Relaxed surfaces of Ti2W2C3 (R-3m)

Miller indices refer to the conventional cell with roughly a = 3.0 Å, c = 29.3 Å. A slab's termination, or an adsorbate's site, needn't be the most stable one. Unless it was free, the lattice is the bulk crystal's, which may come from another functional.

A (10-17) slab (12 C, 8 Ti and 8 W atoms), relaxed in RPBE:
28
Lattice="3.0473 0 0 -1.5237 11.6238 0 0 0 21.9449" pbc="T T F"
C 1.524 0.02 7.425
C 1.524 3.181 7.528
Ti 0.001 1.653 7.605
C 1.523 6.328 7.633
Ti 0 4.686 7.733
W 1.525 10.238 7.657
W 0 7.718 7.922
W 1.525 0.071 9.68
C 0.001 1.537 9.696
Ti 1.524 3.082 9.777
C 0 4.622 9.823
Ti 1.523 6.136 9.969
C 0 7.709 9.959
W 1.523 9.2 10.094
W 0 1.465 11.851
C 1.524 2.956 11.986
Ti 0 4.529 11.976
C 1.523 6.043 12.122
Ti -0.001 7.583 12.167
C 1.523 9.128 12.249
W -0.001 10.594 12.265
W 1.524 2.947 14.023
Ti 1.523 5.979 14.212
W -0.001 0.426 14.288
C 0 4.337 14.312
Ti 1.523 9.011 14.34
C 0 7.484 14.417
C -0.001 10.645 14.52

A (10-17) slab with C added as an adsorbate (25 C, 16 Ti and 16 W atoms), relaxed in RPBE with the first 28 atoms held:
57
Lattice="6.0947 0 0 -1.5237 11.6238 0 0 0 21.9449" pbc="T T F"
C 1.524 0.02 6.175
C 4.572 0.02 6.175
C 1.524 3.181 6.278
C 4.571 3.181 6.278
Ti 0.001 1.653 6.355
Ti 3.048 1.653 6.355
C 1.523 6.328 6.383
C 4.571 6.328 6.383
W 1.525 10.238 6.407
W 4.572 10.238 6.407
Ti 0 4.686 6.483
Ti 3.048 4.686 6.483
W 0 7.718 6.672
W 3.047 7.718 6.672
W 1.525 0.071 8.43
W 4.572 0.071 8.43
C 0.001 1.537 8.446
C 3.048 1.537 8.446
Ti 1.524 3.082 8.527
Ti 4.572 3.082 8.527
C 0 4.622 8.573
C 3.048 4.622 8.573
Ti 1.523 6.136 8.719
Ti 4.571 6.136 8.719
C 0 7.709 8.709
C 3.047 7.709 8.709
W 1.523 9.2 8.844
W 4.571 9.2 8.844
W 0.025 1.463 10.611
W 3.024 1.463 10.61
C 1.524 2.968 10.706
C 4.572 2.956 10.727
Ti 0.006 4.528 10.709
Ti 3.041 4.526 10.709
C 1.523 6.044 10.861
C 4.572 6.05 10.854
Ti 0.002 7.587 10.902
Ti 3.046 7.582 10.899
C 1.532 9.127 10.99
C 4.565 9.129 10.987
W 0.001 10.606 11.017
W 3.048 10.595 11.013
W 4.57 3 12.735
W 1.521 2.998 12.821
Ti 4.573 5.998 12.938
C -0.018 4.376 13.043
C 3.064 4.375 13.039
Ti 1.522 5.989 12.952
W 0.05 0.353 13.141
W 3.007 0.355 13.14
Ti 1.535 8.982 13.078
Ti 4.563 8.983 13.076
C 0 7.468 13.152
C 3.049 7.463 13.152
C 0.003 10.501 13.187
C 3.05 10.587 13.347
C 1.529 1.486 14.089

A (10-17) slab with C added as an adsorbate (25 C, 16 Ti and 16 W atoms), relaxed in RPBE with the first 28 atoms held:
57
Lattice="6.0947 0 0 -1.5237 11.6238 0 0 0 21.9449" pbc="T T F"
C 1.524 0.02 6.175
C 4.572 0.02 6.175
C 1.524 3.181 6.278
C 4.571 3.181 6.278
Ti 0.001 1.653 6.355
Ti 3.048 1.653 6.355
C 1.523 6.328 6.383
C 4.571 6.328 6.383
W 1.525 10.238 6.407
W 4.572 10.238 6.407
Ti 0 4.686 6.483
Ti 3.048 4.686 6.483
W 0 7.718 6.672
W 3.047 7.718 6.672
W 1.525 0.071 8.43
W 4.572 0.071 8.43
C 0.001 1.537 8.446
C 3.048 1.537 8.446
Ti 1.524 3.082 8.527
Ti 4.572 3.082 8.527
C 0 4.622 8.573
C 3.048 4.622 8.573
Ti 1.523 6.136 8.719
Ti 4.571 6.136 8.719
C 0 7.709 8.709
C 3.047 7.709 8.709
W 1.523 9.2 8.844
W 4.571 9.2 8.844
W 0.002 1.46 10.618
W 3.049 1.49 10.599
C 1.516 2.953 10.75
Ti 0.001 4.524 10.733
Ti 3.048 4.526 10.729
C 4.58 2.954 10.752
C 1.53 6.044 10.855
C 4.564 6.045 10.858
Ti -0.001 7.59 10.901
Ti 3.048 7.583 10.911
C 1.525 9.109 10.992
C 4.569 9.127 10.999
W 0.011 10.589 11
W 3.033 10.59 11.001
W 1.485 2.972 12.835
W 4.609 2.971 12.834
Ti 1.525 5.972 12.944
Ti 4.569 5.977 12.943
W 3.049 0.327 12.984
C 0.001 4.467 12.952
C 3.048 4.348 13.104
Ti 1.523 8.958 13.08
Ti 4.571 8.988 13.093
W 0 0.357 13.156
C 0.001 7.478 13.152
C 3.047 7.485 13.153
C 0.013 10.583 13.284
C 3.033 10.582 13.284
C 0.01 2.032 14.103

A (10-17) slab with O added as an adsorbate (24 C, 1 O, 16 Ti and 16 W atoms), relaxed in RPBE with the first 28 atoms held:
57
Lattice="6.0947 0 0 -1.5237 11.6238 0 0 0 21.9449" pbc="T T F"
C 1.524 0.02 6.175
C 4.572 0.02 6.175
C 1.524 3.181 6.278
C 4.571 3.181 6.278
Ti 0.001 1.653 6.355
Ti 3.048 1.653 6.355
C 1.523 6.328 6.383
C 4.571 6.328 6.383
W 1.525 10.238 6.407
W 4.572 10.238 6.407
Ti 0 4.686 6.483
Ti 3.048 4.686 6.483
W 0 7.718 6.672
W 3.047 7.718 6.672
W 1.525 0.071 8.43
W 4.572 0.071 8.43
C 0.001 1.537 8.446
C 3.048 1.537 8.446
Ti 1.524 3.082 8.527
Ti 4.572 3.082 8.527
C 0 4.622 8.573
C 3.048 4.622 8.573
Ti 1.523 6.136 8.719
Ti 4.571 6.136 8.719
C 0 7.709 8.709
C 3.047 7.709 8.709
W 1.523 9.2 8.844
W 4.571 9.2 8.844
W 0.013 1.467 10.609
W 3.038 1.467 10.609
C 1.524 2.975 10.745
C 4.572 2.953 10.725
Ti 0.005 4.533 10.719
Ti 3.043 4.534 10.718
C 1.524 6.054 10.862
C 4.571 6.052 10.862
Ti 0.002 7.588 10.907
Ti 3.046 7.582 10.907
C 1.526 9.128 10.991
C 4.569 9.13 10.991
W 0.001 10.599 11.028
W 3.046 10.589 10.98
W 4.571 2.972 12.743
W 1.525 3.007 12.811
Ti 4.573 5.998 12.948
C 0.002 4.366 13.049
C 3.047 4.367 13.048
Ti 1.523 5.999 12.956
W 0.007 0.405 13.085
W 3.047 0.408 13.085
Ti 1.528 9.014 13.077
Ti 4.568 9.013 13.076
C 0.001 7.483 13.154
C 3.048 7.481 13.162
C 0.002 10.555 13.242
C 3.049 10.651 13.277
O 1.523 1.44 14.131
